Relaxed structures: Cmcm ScSi(001) on R-3m MoB2(10-14)

6 cells of ScSi(001) on 5 of MoB2(10-14), with [010] along [04-4-1]; the film is strained by +2.3% and −3.1% in the plane and +0.4% along its normal. The learned potential PET-MAD placed the film on the substrate, for up to three pairs of terminations. DFT then relaxed up to 6 Å on each side of the interface, with the rest of the substrate held and the rest of the film rigid, and the same atoms of each slab alone.

The interface (100 B, 50 Mo, 42 Sc and 42 Si atoms), relaxed in r2SCAN+rVV10:
234
Lattice="-6.0189 7.7869 0 -9.0284 -7.7869 0 0 0 38.4" pbc="T T F"
B -9.029 -5.439 7.631
B -12.038 2.348 7.631
B -9.029 2.348 7.631
B -6.019 2.348 7.631
B -3.01 2.348 7.631
Mo -13.543 0.636 7.724
Mo -10.533 0.636 7.724
Mo -7.524 0.636 7.724
Mo -4.514 0.636 7.724
Mo -1.505 0.636 7.724
B -12.04 -1.07 7.799
B -9.03 -1.07 7.799
B -6.021 -1.07 7.799
B -3.011 -1.07 7.799
B -6.021 6.717 7.799
B -10.533 -4.935 8.2
B -7.524 -4.935 8.2
B -10.533 2.852 8.2
B -7.524 2.852 8.2
B -4.514 2.852 8.2
B -13.545 -1.5 8.447
B -10.536 -1.5 8.447
B -7.526 -1.5 8.447
B -4.517 -1.5 8.447
B -7.526 6.287 8.447
Mo -12.037 -3.248 8.584
Mo -9.028 -3.248 8.584
Mo -6.018 -3.248 8.584
Mo -9.028 4.539 8.584
Mo -6.018 4.539 8.584
Mo -9.028 -6.083 9.915
B -10.534 -4.279 9.948
B -7.525 -4.279 9.948
B -13.544 -0.079 9.859
B -10.535 -0.079 9.859
B -7.525 -0.079 9.859
B -4.516 -0.079 9.859
B -1.506 -0.079 9.859
Mo -12.037 1.704 9.915
Mo -9.028 1.704 9.915
Mo -6.019 1.704 9.915
Mo -3.009 1.704 9.915
B -10.534 3.507 9.948
B -7.525 3.507 9.948
B -4.515 3.507 9.948
B -9.03 -3.922 10.754
B -6.02 -3.922 10.754
Mo -10.533 -2.092 10.847
Mo -7.524 -2.092 10.847
Mo -4.514 -2.092 10.847
B -9.03 3.865 10.754
B -6.02 3.865 10.754
B -3.011 3.865 10.754
Mo -7.524 5.695 10.847
Mo -4.514 5.695 10.847
B -12.039 -0.293 10.909
B -9.029 -0.293 10.909
B -6.02 -0.293 10.909
B -3.01 -0.293 10.909
B -6.02 7.494 10.909
B -9.028 -6.716 12.169
Mo -10.533 -4.906 12.238
Mo -7.524 -4.906 12.238
B -12.038 1.071 12.169
B -9.028 1.071 12.169
B -6.019 1.071 12.169
B -3.01 1.071 12.169
Mo -10.533 2.881 12.238
Mo -7.524 2.881 12.238
Mo -4.514 2.881 12.238
B -12.038 -3.079 12.297
B -9.028 -3.079 12.297
B -6.019 -3.079 12.297
B -9.028 4.708 12.297
B -6.019 4.708 12.297
B -10.537 -2.729 13.097
B -7.525 -2.716 13.089
B -4.514 -2.722 13.087
B -7.522 5.067 13.093
B -4.512 5.052 13.105
Mo -12.038 -0.905 13.177
Mo -9.03 -0.901 13.163
Mo -6.02 -0.895 13.176
Mo -3.011 -0.894 13.168
B -13.544 0.9 13.222
B -10.532 0.893 13.23
B -7.525 0.909 13.22
B -1.507 0.911 13.233
Mo -6.014 6.884 13.174
B -4.512 0.909 13.255
B -10.543 -5.539 14.516
B -7.527 -5.55 14.47
Mo -6.028 -3.728 14.545
B -10.531 2.226 14.477
B -7.521 2.247 14.493
B -4.505 2.247 14.533
Mo -12.045 -3.748 14.616
Mo -9.02 -3.729 14.563
B -10.533 -1.922 14.643
B -7.524 -1.905 14.645
B -4.52 -1.895 14.627
Mo -9.029 4.056 14.556
Mo -6.014 4.058 14.582
B -7.525 5.874 14.649
B -13.543 -1.927 14.662
B -6.019 -1.517 15.444
B -3.017 -1.53 15.428
B -9.012 -5.72 15.523
B -12.038 -1.562 15.465
B -9.027 -1.543 15.451
Mo -13.535 0.238 15.457
Mo -10.543 0.245 15.466
Mo -7.548 0.252 15.474
Mo -4.51 0.266 15.519
Mo -1.509 0.256 15.496
B -12.046 2.053 15.477
B -9.038 2.062 15.518
B -6.012 6.24 15.459
B -6.018 2.074 15.569
B -3.02 2.066 15.621
B -8.982 -4.381 16.843
B -6.023 -4.387 16.772
Mo -10.509 -2.604 16.833
Mo -4.525 -2.573 16.799
B -9.044 3.451 16.819
Mo -7.493 -2.559 16.892
B -6.034 3.413 16.894
Mo -7.545 5.237 16.858
Mo -4.525 5.229 16.943
B -3.015 3.395 16.994
B -12.04 -0.85 17.094
B -9.05 -0.831 17.112
B -5.992 -0.827 17.127
B -3.035 -0.806 17.055
B -6.002 6.957 17.121
Mo -8.991 -6.428 17.643
B -7.532 -0.331 17.638
Mo -11.934 1.347 17.62
B -10.562 3.156 17.623
B -1.522 -0.38 17.671
Mo -9.112 1.413 17.733
Mo -6.137 1.371 17.693
B -7.578 3.167 17.736
B -10.447 -4.613 17.806
B -7.44 -4.628 17.823
B -13.525 -0.325 17.799
B -10.543 -0.555 17.945
B -4.515 -0.464 17.919
Mo -2.914 1.343 17.956
B -4.561 3.195 17.999
Sc -9.439 4.449 19.443
Si -7.255 -3.264 19.472
Sc -11.477 -3.184 19.594
Si -5.211 4.62 19.615
Si -9.921 -5.442 19.728
Sc -8.506 -0.836 19.699
Si -7.779 2.218 19.694
Si -3.658 -0.352 19.829
Si -11.232 -0.172 19.834
Sc -6.681 7.026 19.76
Sc -7.163 -6.004 19.929
Sc -5.103 1.868 20.099
Si -5.731 -4.078 21.377
Sc -10.006 1.518 21.51
Si -2.626 -1.599 21.557
Si -10.264 -1.547 21.611
Sc -13.118 -1.169 21.64
Sc -5.543 -1.224 21.568
Si -7.198 0.95 21.64
Si -4.128 3.74 21.646
Sc -7.013 4.023 21.639
Si -8.843 -6.803 21.715
Sc -8.692 -3.77 21.705
Sc -2.572 1.417 21.684
Sc -6.848 -5.877 23.403
Si -6.684 -2.946 23.391
Si -3.699 -0.361 23.447
Si -11.203 -0.292 23.437
Si -8.196 2.253 23.449
Sc -9.857 4.452 23.375
Si -9.744 -5.523 23.519
Sc -11.349 -3.284 23.491
Sc -8.361 -0.738 23.462
Sc -5.325 1.878 23.456
Si -5.186 4.874 23.476
Sc -6.862 7.032 23.508
Si -8.7 -6.773 25.299
Si -5.691 -4.178 25.299
Sc -8.564 -3.797 25.3
Si -10.205 -1.582 25.299
Si -2.682 -1.582 25.299
Sc -13.078 -1.202 25.3
Sc -5.554 -1.202 25.3
Si -7.196 1.014 25.299
Sc -10.068 1.394 25.3
Sc -2.545 1.394 25.3
Si -4.186 3.609 25.299
Sc -7.059 3.99 25.3
Si -9.684 -5.558 27.116
Sc -11.328 -3.35 27.116
Si -6.674 -2.962 27.116
Sc -8.318 -0.754 27.116
Si -11.188 -0.366 27.116
Si -3.665 -0.367 27.116
Sc -12.833 1.841 27.116
Sc -5.309 1.841 27.116
Si -8.179 2.229 27.116
Sc -9.823 4.437 27.116
Si -5.17 4.825 27.116
Sc -6.814 7.033 27.116
Si -8.702 -6.779 28.956
Si -5.692 -4.183 28.956
Sc -8.548 -3.807 28.982
Si -10.207 -1.588 28.956
Si -2.683 -1.588 28.956
Sc -13.062 -1.212 28.982
Sc -5.539 -1.212 28.982
Si -7.197 1.008 28.956
Sc -10.053 1.384 28.982
Sc -2.529 1.384 28.982
Si -4.188 3.604 28.956
Sc -7.043 3.98 28.982
Sc -11.355 -3.316 30.75
Sc -8.346 -0.72 30.75
Sc -12.86 1.875 30.75
Sc -5.336 1.875 30.75
Sc -9.851 4.471 30.75
Sc -6.841 7.067 30.75
Si -9.588 -5.698 30.866
Si -6.579 -3.102 30.866
Si -11.093 -0.507 30.866
Si -3.569 -0.507 30.866
Si -8.083 2.089 30.866
Si -5.074 4.685 30.866

The strained slab of Cmcm ScSi(001) alone (42 Sc and 42 Si atoms), relaxed in r2SCAN+rVV10:
84
Lattice="-6.0189 7.7869 0 -9.0284 -7.7869 0 0 0 25.6" pbc="T T F"
Si -9.633 -5.692 7.168
Si -6.624 -3.096 7.167
Si -11.138 -0.5 7.167
Si -3.614 -0.5 7.167
Si -8.128 2.095 7.167
Si -5.119 4.691 7.167
Sc -6.872 -5.904 7.298
Sc -11.386 -3.309 7.298
Sc -3.863 -3.309 7.298
Sc -8.377 -0.713 7.298
Sc -0.853 -0.713 7.298
Sc -5.367 1.882 7.298
Si -8.752 -6.752 9.082
Si -5.743 -4.156 9.083
Sc -8.584 -3.804 9.074
Si -10.257 -1.56 9.082
Si -2.733 -1.561 9.082
Sc -13.098 -1.208 9.074
Sc -5.574 -1.208 9.074
Si -7.247 1.035 9.082
Sc -10.089 1.387 9.074
Sc -2.565 1.387 9.074
Si -4.238 3.631 9.082
Sc -7.079 3.983 9.074
Sc -6.867 -5.924 10.942
Sc -11.381 -3.328 10.942
Sc -3.858 -3.328 10.942
Sc -8.372 -0.732 10.942
Sc -0.848 -0.732 10.942
Sc -5.362 1.863 10.942
Si -9.739 -5.528 10.958
Si -6.73 -2.933 10.958
Si -11.244 -0.337 10.958
Si -3.721 -0.337 10.958
Si -8.235 2.259 10.958
Si -5.225 4.854 10.958
Si -8.733 -6.768 12.802
Si -5.724 -4.172 12.802
Sc -8.596 -3.792 12.803
Si -10.238 -1.576 12.802
Si -2.714 -1.576 12.802
Sc -13.111 -1.196 12.803
Sc -5.587 -1.196 12.803
Si -7.229 1.019 12.802
Sc -10.101 1.4 12.803
Sc -2.577 1.4 12.803
Si -4.219 3.615 12.802
Sc -7.092 3.995 12.803
Si -9.716 -5.552 14.619
Sc -11.361 -3.344 14.619
Si -6.707 -2.957 14.619
Sc -8.351 -0.749 14.619
Si -11.221 -0.361 14.619
Si -3.697 -0.361 14.619
Sc -12.865 1.847 14.619
Sc -5.342 1.847 14.619
Si -8.212 2.235 14.619
Sc -9.856 4.442 14.619
Si -5.202 4.83 14.619
Sc -6.846 7.038 14.619
Si -8.735 -6.774 16.459
Si -5.725 -4.178 16.459
Sc -8.581 -3.802 16.484
Si -10.239 -1.582 16.459
Si -2.716 -1.582 16.459
Sc -13.095 -1.206 16.484
Sc -5.571 -1.206 16.484
Si -7.23 1.013 16.459
Sc -10.085 1.389 16.484
Sc -2.562 1.389 16.484
Si -4.22 3.609 16.459
Sc -7.076 3.985 16.484
Sc -6.874 -5.906 18.253
Sc -11.388 -3.311 18.253
Sc -3.864 -3.311 18.253
Sc -8.379 -0.715 18.253
Sc -0.855 -0.715 18.253
Sc -5.369 1.881 18.253
Si -9.621 -5.692 18.368
Si -6.611 -3.097 18.368
Si -11.126 -0.501 18.368
Si -3.602 -0.501 18.368
Si -8.116 2.094 18.368
Si -5.107 4.69 18.368
